Relaxed surfaces of SrLu2Ga2OS6 (P312)

Miller indices refer to the conventional cell with roughly a = 6.7 Å, c = 7.7 Å. A slab's termination, or an adsorbate's site, needn't be the most stable one. Unless it was free, the lattice is the bulk crystal's, which may come from another functional.

A (2-1-11) slab (8 Ga, 8 Lu, 4 O, 24 S and 4 Sr atoms), relaxed in r2SCAN+rVV10 with the first 21 atoms held:
48
Lattice="10.109 0 0 3.8625 9.342 0 0 0 26.6837" pbc="T T F"
S 8.54 1.265 11.075
S 4.432 7.39 11.1
S 6.44 4.325 11.181
Lu 5.945 1.722 11.502
Lu 3.862 4.836 11.502
S 3.349 2.258 11.823
S 11.394 5.286 11.904
S 9.238 8.491 11.929
Ga 13.497 9.025 12.312
O 0.89 0.595 12.998
Sr 6.835 6.823 12.998
Ga 2.254 1.507 13.685
S 6.514 2.023 14.093
S 4.376 5.239 14.068
S 12.385 8.3 14.174
Lu 11.889 5.697 14.495
Lu 9.807 8.811 14.495
S 9.294 6.233 14.816
S 11.32 3.123 14.922
S 7.229 9.26 14.896
Ga 5.471 3.658 15.304
S 6.183 5.644 7.825
S 0.439 0.214 7.967
S 9.004 3.409 8.243
Lu 8.161 0.922 8.554
Lu 3.925 7.157 8.614
Ga 5.223 3.818 8.689
S 5.581 1.643 8.787
S 11.455 7.666 8.845
S 3.12 4.516 8.954
Ga 7.881 4.983 9.304
Sr 11.134 2.482 10.031
O 8.626 6.248 10.278
Ga 10.276 6.882 10.644
Sr 9.111 1.382 15.936
O 6.568 5.053 15.886
Ga 8.188 5.418 16.729
Sr 5.045 6.936 16.852
S 6.526 0.135 17.083
S 4.311 2.921 17.077
O 13.551 8.725 17.095
S 12.329 5.848 17.184
Ga 11.973 8.002 17.321
Lu 3.86 0.319 17.484
Lu 1.674 3.298 17.5
S 9.202 3.7 17.741
S 7.64 7.148 18.101
S 1.714 1.032 18.505

A (11-22) slab (10 Ga, 10 Lu, 5 O, 30 S and 5 Sr atoms), relaxed in r2SCAN+rVV10 with the first 20 atoms held:
60
Lattice="10.109 0 0 0 11.2379 0 0 0 27.6346" pbc="T T F"
S 2.578 7.542 11.931
S 2.651 0.016 12.018
S 2.595 3.68 11.952
Ga 3.69 5.619 12.471
Ga 8.501 0 12.675
S 9.54 5.635 13.128
S 9.613 1.923 13.216
S 9.596 9.299 13.195
O 7.137 0 13.817
Lu 2.082 1.873 13.817
Sr 7.137 7.492 13.817
Lu 2.082 9.365 13.817
S 4.66 1.923 14.418
S 4.678 9.299 14.439
S 4.734 5.635 14.506
Ga 5.772 0 14.959
Ga 0.474 5.619 15.163
S 1.513 0.016 15.616
S 1.569 3.68 15.683
S 1.587 7.542 15.704
S 6.389 10.772 7.447
S 5.69 7.189 8.381
Ga 4.508 0.241 8.532
S 4.967 2.331 8.819
Lu 7.604 1.611 8.869
O 3.035 10.519 8.914
Sr 2.847 7.928 8.981
Lu 7.529 9.11 9.124
S 0.223 1.697 9.343
S 0.138 9.324 9.353
S 0.722 5.741 9.513
Ga 1.529 11.143 9.976
S 7.678 3.928 10.05
Ga 6.278 5.844 10.097
S 7.226 11.185 10.744
Lu 0.093 3.787 11.053
S 7.531 7.492 11.067
Lu 0.029 7.424 11.284
O 5.131 5.22 11.367
Sr 5.396 2.75 11.702
Sr 8.878 2.75 15.933
O 9.142 5.22 16.268
Lu 4.135 7.424 16.351
Lu 4.071 3.787 16.581
S 6.743 7.492 16.568
S 7.048 11.185 16.89
Ga 7.995 5.844 17.537
S 6.595 3.928 17.584
Ga 2.636 11.143 17.658
S 3.442 5.741 18.122
S 3.941 1.697 18.292
S 4.027 9.324 18.281
Lu 6.744 9.11 18.51
Sr 1.317 7.928 18.653
O 1.129 10.519 18.72
Lu 6.67 1.611 18.765
S 9.307 2.331 18.815
Ga 9.766 0.241 19.102
S 8.584 7.189 19.254
S 7.885 10.772 20.188

A (0001) slab (8 Ga, 8 Lu, 4 O, 24 S and 4 Sr atoms), relaxed in r2SCAN+rVV10 with the first 20 atoms held:
48
Lattice="6.4882 0 0 0 11.2379 0 0 0 30.9041" pbc="T T F"
S 5.387 1.939 13.167
S 2.115 3.696 13.167
S 5.474 5.603 13.167
S 2.143 7.558 13.167
S 5.359 9.315 13.167
S 2.23 11.222 13.167
Ga 0 0 13.673
Ga 3.244 5.619 13.673
O 0 0 15.452
Sr 0 3.746 15.452
O 3.244 5.619 15.452
Sr 3.244 9.365 15.452
Ga 0 0 17.231
Ga 3.244 5.619 17.231
S 1.101 1.939 17.737
S 4.373 3.696 17.737
S 1.014 5.603 17.737
S 4.345 7.558 17.737
S 1.129 9.315 17.737
S 4.258 11.222 17.737
O 0.448 11.002 7.615
Sr 2.494 10.202 7.798
Ga 6.458 0.055 9.305
S 4.261 0.019 9.922
S 4.345 7.538 9.924
S 1.102 1.893 10.036
S 4.312 3.742 9.982
S 1.05 5.662 9.975
Ga 3.232 5.64 10.175
S 1.059 9.367 10.161
Lu 0.004 3.72 11.486
Lu 3.219 1.876 11.587
Lu 6.486 7.489 11.608
Lu 3.251 9.375 11.562
Lu 3.246 1.87 19.296
Lu 6.481 3.756 19.342
Lu 0.025 7.495 19.317
Lu 3.24 9.339 19.418
Ga 0.013 0.022 20.729
S 2.185 3.748 20.743
S 2.194 0.043 20.929
S 2.142 7.512 20.868
S 5.42 9.361 20.922
S 5.387 1.919 20.98
S 5.471 5.638 20.982
Ga 3.274 5.674 21.599
Sr 0.75 4.583 23.107
O 2.796 5.383 23.289

A (10-11) slab (6 Ga, 6 Lu, 3 O, 18 S and 3 Sr atoms), relaxed in r2SCAN+rVV10 with the first 12 atoms held:
36
Lattice="6.4882 0 0 3.2441 9.5743 0 0 0 27.7888" pbc="T T F"
S 4.373 0.562 12.25
S 5.474 4.258 12.573
Ga 3.244 4.677 12.857
Lu 6.488 1.88 13.143
S 4.345 9.105 13.672
O 3.244 6.117 13.901
S 2.115 3.138 14.117
Lu 3.244 0.78 14.659
Ga 3.244 7.558 14.945
S 7.502 7.958 15.255
Sr 6.488 5.018 15.417
S 5.387 2.108 15.539
S 7.547 3.952 7.698
S 8.825 7.664 8.165
Lu 3.031 5.034 8.62
Ga 6.84 7.757 8.942
S 4.316 2.709 9.08
S 5.311 6.222 9.364
O 6.012 9.152 9.698
Lu 6.472 3.929 9.929
Ga 3.232 1.244 10.338
Sr 3.781 8.349 10.679
S 1.053 1.706 10.836
S 2.103 5.383 11.029
S 4.334 6.699 16.832
S 2.041 0.783 17.001
Ga 6.343 1.281 17.431
Lu 6.42 8.1 17.711
S 7.493 5.669 18.325
O 6.777 2.548 18.813
S 8.465 9.36 18.778
Ga 6.049 4.171 19.093
Lu 3.333 6.992 19.126
Sr 2.518 1.708 19.595
S 4.07 4.429 19.927
S 5.247 8.323 20.064
